Relaxed point defects in Mo (Im-3m)

Each is one defect in a periodic cell, named by the atoms that it adds and removes. Nearby atoms may have rearranged, and its site needn't be the most stable one. Unless it was free, the lattice is the bulk crystal's, which may come from another functional.

Mg in place of one Mo atom (MgMo53), relaxed in r2SCAN:
54
Lattice="0 0 -9.4528 0 9.4528 0 9.4528 0 0" pbc="T T T"
Mo 4.726 1.574 -7.878
Mo 1.574 4.726 -7.878
Mo 4.726 4.726 -7.884
Mo 7.878 4.726 -7.878
Mo 4.726 7.878 -7.878
Mo 1.603 1.603 -7.85
Mo 7.85 1.603 -7.85
Mo 1.603 7.85 -7.85
Mo 7.85 7.85 -7.85
Mo 0 0 -6.328
Mo 3.154 0 -6.298
Mo 6.298 0 -6.298
Mo 0 3.154 -6.298
Mo 3.151 3.151 -6.302
Mo 6.302 3.151 -6.302
Mo 0 6.298 -6.298
Mo 3.151 6.302 -6.302
Mo 6.302 6.302 -6.302
Mo 1.574 1.574 -4.726
Mo 4.726 1.569 -4.726
Mo 7.878 1.574 -4.726
Mo 1.569 4.726 -4.726
Mo 4.726 4.726 -4.726
Mo 7.884 4.726 -4.726
Mo 1.574 7.878 -4.726
Mo 4.726 7.884 -4.726
Mo 7.878 7.878 -4.726
Mo 3.154 0 -3.154
Mo 6.298 0 -3.154
Mo 0 3.154 -3.154
Mo 3.151 3.151 -3.151
Mo 6.302 3.151 -3.151
Mo 0 6.298 -3.154
Mo 3.151 6.302 -3.151
Mo 6.302 6.302 -3.151
Mo 0 0 -3.125
Mo 1.603 1.603 -1.603
Mo 4.726 1.574 -1.574
Mo 7.85 1.603 -1.603
Mo 1.574 4.726 -1.574
Mo 4.726 4.726 -1.569
Mo 7.878 4.726 -1.574
Mo 1.603 7.85 -1.603
Mo 7.85 7.85 -1.603
Mo 4.726 7.878 -1.574
Mg 0 0 0
Mo 3.125 0 0
Mo 6.328 0 0
Mo 0 3.125 0
Mo 3.154 3.154 0
Mo 6.298 3.154 0
Mo 0 6.328 0
Mo 3.154 6.298 0
Mo 6.298 6.298 0
